Relaxed point defects in WAl2O6 (P42/mnm)

Each is one defect in a periodic cell, named by the atoms that it adds and removes. Nearby atoms may have rearranged, and its site needn't be the most stable one. Unless it was free, the lattice is the bulk crystal's, which may come from another functional.

One O vacancy (Al24O71W12, net moment 2 μB), relaxed in r2SCAN+U:
107
Lattice="-4.4822 8.9643 0 -4.4822 -4.4822 -8.6221 -4.4822 -17.9287 0" pbc="T T T"
W -13.418 -13.417 -8.61
O -7.569 -7.583 -8.59
O -5.819 -5.829 -8.564
W -8.954 -4.484 -8.617
O -7.562 -3.141 -8.604
O -10.322 -1.376 -8.621
W -8.935 -0.025 -8.617
O -7.607 1.388 -8.608
Al -11.09 -11.068 -7.394
O -8.075 -18.853 -7.206
O -9.851 -17.04 -7.206
Al -11.237 -15.634 -7.205
O -8.087 -14.322 -7.21
O -9.904 -12.554 -7.205
Al -6.726 -11.212 -7.215
O -8.092 -9.862 -7.21
O -9.857 -8.093 -7.213
O -5.361 -8.102 -7.184
Al -11.21 -6.729 -7.22
Al -6.71 -6.735 -7.188
O -8.09 -5.382 -7.181
O -9.852 -3.589 -7.184
Al -6.663 -2.275 -7.2
O -8.052 -0.908 -7.18
O -5.287 -3.538 -7.043
O -8.016 3.671 -7.048
O -10.388 -10.387 -5.868
Al -8.945 -17.93 -5.756
O -7.62 -16.575 -5.772
Al -8.963 -13.439 -5.752
O -7.619 -12.099 -5.767
O -5.848 -10.322 -5.752
Al -8.988 -8.985 -5.755
O -5.883 -5.891 -5.763
O -10.327 -5.849 -5.761
O -10.276 -14.821 -5.748
Al -4.484 -8.976 -5.736
O -7.627 -7.635 -5.749
Al -4.631 -4.643 -5.726
Al -8.978 -4.492 -5.734
O -7.595 -3.147 -5.726
O -5.843 -1.316 -5.739
O -7.612 1.357 -5.733
O -9.885 -12.565 -4.369
O -3.592 -0.924 -4.366
W -6.732 -15.691 -4.317
O -8.099 -14.316 -4.323
O -5.362 -12.576 -4.322
W -6.733 -11.21 -4.318
O -8.144 -9.872 -4.333
O -9.875 -8.139 -4.336
O -5.365 -8.102 -4.322
W -6.756 -6.758 -4.293
O -8.102 -5.371 -4.323
O -3.552 -5.286 -4.344
O -5.271 -3.562 -4.342
W -6.714 -2.229 -4.327
O -8.088 -0.877 -4.315
O -5.34 0.864 -4.317
W -6.694 2.236 -4.326
W -11.074 -11.081 -4.196
O -5.838 -14.803 -2.909
Al -8.966 -13.463 -2.893
O -7.63 -12.108 -2.896
O -5.842 -10.321 -2.905
Al -8.96 -8.956 -2.87
Al -4.481 -8.957 -2.91
O -7.615 -7.613 -2.878
O -3.127 -7.596 -2.892
O -5.815 -5.815 -2.941
Al -8.959 -4.477 -2.912
Al -4.385 -4.398 -2.921
O -7.59 -3.134 -2.889
O -5.83 -1.349 -2.875
Al -4.487 -0.016 -2.894
O -3.141 1.332 -2.899
O -5.822 3.126 -2.878
O -3.067 -3.08 -2.768
O -10.298 -10.307 -2.714
O -5.358 -17.019 -1.507
O -5.387 -12.553 -1.45
O -3.604 -9.853 -1.451
O -8.055 -9.837 -1.508
O -5.37 -8.071 -1.467
Al -6.721 -6.702 -1.465
O -8.08 -5.36 -1.464
O -3.553 -5.345 -1.451
O -5.335 -3.559 -1.451
Al -6.779 -11.168 -1.422
Al -6.717 -2.238 -1.424
Al -2.213 -2.242 -1.352
O -3.595 -0.876 -1.423
O -5.366 0.89 -1.435
Al -6.71 2.24 -1.422
Al -2.205 2.191 -1.419
O -3.569 3.571 -1.432
O -5.338 5.351 -1.42
O -5.806 -5.805 -0.134
O -5.833 -14.823 -0.007
W -4.51 -13.432 -0.025
O -3.115 -12.085 -0.016
O -5.859 -10.32 -0.012
W -4.493 -8.964 -0.023
O -7.563 -7.556 -0.015
O -3.129 -7.593 -0.013
W -4.434 -4.44 -0.037
O -5.854 -1.364 -0.003
